Relaxed surfaces of Ba4Ge2O (P21/m)

Miller indices refer to the conventional cell with roughly a = 8.0 Å, b = 7.6 Å, c = 8.6 Å, beta = 103.9°. A slab's termination, or an adsorbate's site, needn't be the most stable one. Unless it was free, the lattice is the bulk crystal's, which may come from another functional.

A (21-1) slab (32 Ba, 16 Ge and 8 O atoms), relaxed in r2SCAN+rVV10 with the first 22 atoms held:
56
Lattice="11.2135 0 0 -0.2144 12.4511 0 0 0 29.4955" pbc="T T F"
Ge 10.506 7.795 12.427
Ba 3.127 9.336 12.931
Ba 2.416 0.927 13.009
Ba 8.344 3.62 12.974
Ba 1.217 5.155 13.13
Ba 7.144 7.848 13.095
Ba 6.219 11.89 13.173
Ge 10.268 0.98 13.677
O 7.153 9.971 14.338
Ba 4.776 3.092 14.683
Ge 4.463 6.481 14.742
Ge 9.878 6.682 14.753
Ba 9.565 10.07 14.812
O 7.188 3.192 15.157
Ge 4.073 12.182 15.819
Ba 8.122 1.273 16.323
Ba 7.197 5.314 16.4
Ba 1.91 8.007 16.366
Ba 5.997 9.543 16.521
Ba 0.711 12.236 16.487
Ba 0 3.826 16.564
Ge 3.835 5.368 17.068
Ba 5.786 6.127 7.717
O 8.076 6.288 8.131
Ba 9.217 4.35 8.851
Ba 8.718 8.26 9.337
Ge 5.993 3.333 9.377
Ba 2.382 3.273 9.634
Ba 3.669 11.651 9.629
Ba 1.715 7.406 9.816
Ba 7.918 0.808 10.034
Ge 5.016 8.41 10.183
Ge 6.506 10.34 10.359
O 2.417 5.411 10.874
Ba 10.956 11.165 11.263
Ge 5.075 2.101 11.385
Ge 10.934 2.162 11.396
Ba 4.806 5.464 11.583
O 2.223 11.241 11.599
O 0.905 1.922 17.896
Ba 9.535 7.699 17.912
Ge 3.407 11.001 18.099
Ge 9.266 11.062 18.11
Ba 3.384 1.997 18.233
O 0.71 7.751 18.622
Ge 7.834 2.822 19.136
Ge 9.325 4.753 19.313
Ba 6.423 12.355 19.461
Ba 1.412 5.756 19.68
Ba 10.672 1.511 19.867
Ba 0.746 9.89 19.862
Ge 8.348 9.83 20.118
Ba 5.623 4.902 20.159
Ba 5.124 8.813 20.644
O 6.265 6.874 21.365
Ba 8.554 7.036 21.778

A (210) slab (32 Ba, 16 Ge and 8 O atoms), relaxed in r2SCAN+rVV10 with the first 28 atoms held:
56
Lattice="8.4934 0 0 1.8991 16.5046 0 0 0 30.8994" pbc="T T F"
Ba 1.913 2.532 12.22
Ba 5.66 0.449 12.308
Ba 7.266 8.573 12.554
Ge 3.896 8.411 12.866
O 3.5 4.031 13.354
Ge 7.566 3.948 13.514
Ba 1.885 14.197 13.591
Ba 1.913 5.821 13.93
Ge 4.725 16.07 14.007
O 8.792 15.987 14.168
Ge 8.396 11.607 14.656
Ba 5.026 11.445 14.967
Ba 4.733 3.064 15.213
Ba 8.479 0.982 15.302
Ba 1.913 9.027 15.598
Ba 5.66 6.944 15.686
Ba 7.266 15.069 15.932
Ge 3.896 14.907 16.243
O 3.5 10.527 16.732
Ge 7.566 10.443 16.892
Ba 8.479 4.188 16.969
Ba 1.913 12.317 17.308
Ge 2.826 6.061 17.385
O 6.893 5.978 17.546
Ge 6.497 1.598 18.034
Ba 3.127 1.436 18.345
Ba 4.733 9.56 18.591
Ba 8.479 7.477 18.68
Ba 6.815 14.826 8.116
Ba 3.777 11.783 8.353
Ge 9.257 12.855 8.687
Ba 7.412 9.988 8.815
O 4.85 13.844 9.275
Ba 2.959 15.446 9.326
Ba 1.986 7.547 10.245
O 8.745 9.237 10.599
Ge 8.772 14.353 10.695
Ge 4.63 9.951 10.941
Ge 8.397 5.279 11.511
Ba 5.104 5.082 11.618
Ba 5.87 13.263 11.626
Ba 1.487 11.148 11.658
Ba 2.311 15.365 19.241
Ba 5.289 4.927 19.281
Ba 6.422 13.251 19.274
Ge 1.996 4.73 19.389
Ge 5.762 0.058 19.958
Ge 3.52 12.161 20.205
O 1.648 0.772 20.301
Ba 8.406 2.462 20.655
Ba 9.333 11.068 21.574
O 7.441 12.67 21.625
Ba 2.981 0.021 22.084
Ge 3.035 13.659 22.212
Ba 8.514 14.731 22.546
Ba 5.477 11.687 22.783

A (11-1) slab (24 Ba, 12 Ge and 6 O atoms), relaxed in r2SCAN+rVV10 with the first 14 atoms held:
42
Lattice="10.0733 0 0 -4.5132 9.738 0 0 0 29.5432" pbc="T T F"
Ba 7.718 2.746 12.727
Ge 4.415 2.417 13.103
Ba 1.584 4.595 13.359
Ba -1.584 9.131 13.739
O 2.86 6.644 13.835
Ba 5.251 6.354 14.165
Ge -1.264 5.861 14.728
Ge 5.777 0.915 14.815
Ba 9.335 0.422 15.378
O 1.654 0.132 15.708
Ba 1.584 7.383 15.804
Ba 2.93 2.181 16.184
Ge 0.099 4.359 16.44
Ba 6.868 4.03 16.816
Ba -2.68 8.7 8.33
Ba 3.46 7.388 8.558
Ba -1.215 3.704 8.818
O 3.018 0.892 8.892
Ba 5.375 0.808 8.983
Ge 0.287 7.288 9.062
Ge 8.837 0.52 10.086
Ge 1.433 5.344 10.151
Ba 4.925 4.581 10.551
Ba 1.815 1.891 10.684
O 7.337 4.24 10.682
Ge 5.695 8.47 11.41
Ba -1.705 6.365 11.458
Ba 2.274 8.354 12.052
Ba -2.274 8.16 17.491
Ba 6.218 0.411 18.086
Ge 4.378 8.044 18.133
O 7.25 2.536 18.861
Ba 2.698 4.885 18.86
Ba -0.411 2.195 18.992
Ge 3.08 1.432 19.392
Ge 5.749 6.256 19.457
Ge -0.287 9.226 20.481
Ba -0.862 5.968 20.56
Ba 5.728 3.072 20.725
O 1.495 5.884 20.651
Ba -3.46 9.126 20.985
Ba 2.68 7.814 21.213

A (111) slab (24 Ba, 12 Ge and 6 O atoms), relaxed in r2SCAN+rVV10 with the first 14 atoms held:
42
Lattice="10.733 0 0 3.4915 10.6561 0 0 0 26.8389" pbc="T T F"
Ba 9.242 0.461 12.04
Ge 9.652 3.864 12.047
Ba 3.482 5.124 12.11
Ba 7.793 6.732 12.154
O 5.163 3.357 12.689
Ba 3.956 1.214 12.755
Ge 0.855 2.569 13.32
Ge 13.37 8.087 13.519
O 9.061 7.299 14.15
Ba 10.268 9.442 14.084
Ba 6.432 3.924 14.684
Ba 10.742 5.532 14.729
Ge 4.572 6.792 14.792
Ba 4.982 10.195 14.799
Ba 4.148 3.735 7.516
Ba 8.002 8.541 8.204
Ba 12.68 9.84 8.199
Ba 8.892 4.685 8.271
O 9.558 6.791 8.794
Ge 3.333 6.577 8.886
Ge 5.754 5.969 9.313
Ge 4.152 0.886 9.496
Ba 1.143 2.127 9.907
O 14.004 10.636 9.954
Ba 11.237 7.036 10.545
Ba 6.566 2.904 10.695
Ge 9.567 10.173 10.725
Ba 4.832 8.843 10.848
Ba 9.393 1.813 15.991
Ge 4.658 0.483 16.114
Ba 7.658 7.752 16.144
Ba 2.988 3.62 16.294
O 0.221 0.02 16.885
Ba 13.081 8.529 16.932
Ge 10.073 9.77 17.343
Ge 8.471 4.687 17.526
O 4.666 3.865 18.045
Ge 10.891 4.079 17.952
Ba 1.545 0.816 18.64
Ba 6.222 2.115 18.635
Ba 5.332 5.971 18.567
Ba 10.077 6.921 19.323

A (31-2) slab (40 Ba, 20 Ge and 10 O atoms), relaxed in r2SCAN+rVV10 with the first 28 atoms held:
70
Lattice="12.4529 0 0 -4.1114 16.421 0 0 0 26.681" pbc="T T F"
Ba 3.172 3.892 11.23
Ge 4.647 0.011 11.535
Ba 11.568 3.071 11.483
Ge 5.942 10.828 11.628
Ba 2.549 10.591 11.739
Ba 7.319 1.994 11.834
O 2.607 8.132 11.774
Ba 4.673 14.359 12.531
Ba 9.443 5.762 12.626
O 9.385 8.221 12.592
Ge 6.05 5.525 12.737
Ge 7.345 16.342 12.83
Ba 0.424 13.282 12.882
Ba 8.821 12.461 13.135
Ba -1.133 9.343 13.546
Ba 7.263 8.522 13.799
Ge 0.343 5.462 13.851
Ge 1.638 16.279 13.944
Ba 3.015 7.445 14.15
O -1.698 13.583 14.089
Ba -1.755 16.042 14.055
Ba 4.48 3.389 14.847
Ba 5.139 11.213 14.942
O 5.081 13.672 14.907
Ge 7.152 5.372 15.146
Ge 1.745 10.976 15.053
Ba 0.231 2.312 15.198
Ba 8.627 1.491 15.451
Ba 2.093 10.878 7.714
O 1.923 13.202 7.768
Ba 0.857 3.871 7.965
Ba 9.274 2.252 8.287
Ba 4.973 1.976 8.449
Ge 3.757 5.263 8.526
Ba 3.812 14.469 8.452
Ba -0.037 14.026 8.893
O 7.076 2.724 9.28
Ba 7.031 5.196 9.345
Ge 10.364 5.235 9.389
Ge 4.779 11.403 9.49
Ba 7.419 13.241 9.723
O 1.211 2.695 10.085
Ba 9.127 8.978 10.199
Ge -0.268 10.588 10.209
Ba 1.265 0.239 10.294
Ge -2.163 12.049 10.336
Ba 4.652 7.887 10.411
Ge 10.288 0.062 10.495
Ba 0.66 7.144 10.594
Ba 7.028 14.66 16.087
Ge 1.511 5.321 16.186
Ge 9.85 9.755 16.345
Ba 3.036 13.916 16.27
Ba 10.534 5.144 16.387
Ge 7.956 11.216 16.472
Ba -1.439 12.826 16.482
O 10.588 2.688 16.596
Ba 0.269 8.563 16.958
Ge 2.909 10.401 17.191
Ge 1.436 0.148 17.292
Ba 4.768 0.187 17.336
O 4.723 2.659 17.401
Ba 7.725 7.777 17.788
Ge 8.042 0.12 18.155
Ba 6.826 3.407 18.232
Ba 3.875 7.334 18.229
Ba 2.525 3.131 18.394
Ba 10.942 1.512 18.716
O 5.765 8.602 18.913
Ba 5.595 10.926 18.967

A (32-1) slab (40 Ba, 20 Ge and 10 O atoms), relaxed in r2SCAN+rVV10 with the first 28 atoms held:
70
Lattice="12.4529 0 0 4.6907 17.8929 0 0 0 27.7194" pbc="T T F"
O 5.735 8.828 12.129
Ba 4.977 1.516 12.15
Ba 9.033 2.371 12.236
Ge 9.145 5.797 12.218
Ba 13.282 3.5 12.331
Ba 11.351 11.344 12.263
Ge 14.745 11.605 12.253
Ba 11.817 7.509 13.263
Ge 15.045 17.296 13.341
Ba 5.985 17.557 13.331
Ge 3.501 5.211 13.377
Ba 3.613 8.637 13.358
Ba 7.669 9.492 13.444
O 6.911 2.18 13.465
O 1.237 1.944 14.254
Ba 5.17 12.525 14.275
Ge 9.338 16.806 14.343
Ba 6.854 4.46 14.388
Ge 10.247 4.721 14.378
Ba 9.226 13.38 14.361
Ba 13.475 14.509 14.456
Ba 7.319 0.624 15.388
Ba 11.568 1.753 15.483
Ge 10.547 10.412 15.466
Ba 13.941 10.673 15.456
Ge 16.147 16.22 15.502
Ba 3.172 2.608 15.569
O 7.104 13.189 15.591
Ba 14.113 15.34 8.135
Ba 10.071 17.458 8.239
Ba 6.074 15.162 8.57
Ba 10.655 13.093 8.737
O 16.255 15.807 9.09
Ge 8.267 0.491 9.474
O 10.493 15.369 9.454
Ba 11.557 0.326 9.736
Ge 2.432 0.035 10.125
Ba 9.54 8.338 10.094
Ba 13.662 9.221 10.062
Ba 5.184 10.513 10.331
Ge 13.614 12.794 10.303
Ge 8.45 11.695 10.832
Ba 5.717 6.452 11.216
O 11.486 9.061 11.177
Ge 6.531 13.127 11.381
Ba 8.695 15.42 11.353
Ba 12.183 16.065 11.382
Ge 2.279 6.41 11.48
Ba 16.159 14.611 11.501
Ba 9.133 7.406 16.218
Ge 10.56 15.607 16.239
Ba 13.109 5.952 16.337
Ge 6.308 8.891 16.338
Ba 4.145 6.597 16.367
O 13.807 12.957 16.542
Ba 7.122 15.565 16.503
Ge 4.389 10.322 16.887
Ge 11.678 9.223 17.416
Ba 7.655 11.504 17.388
Ge 5.716 4.089 17.595
Ba 15.752 13.679 17.625
Ba 11.63 12.796 17.657
Ba 9.044 3.799 17.983
Ge 12.334 3.634 18.245
O 2.346 6.649 18.266
O 9.037 6.21 18.629
Ba 14.637 8.924 18.982
Ba 6.765 6.855 19.149
Ba 2.768 4.559 19.48
Ba 11.179 6.678 19.584
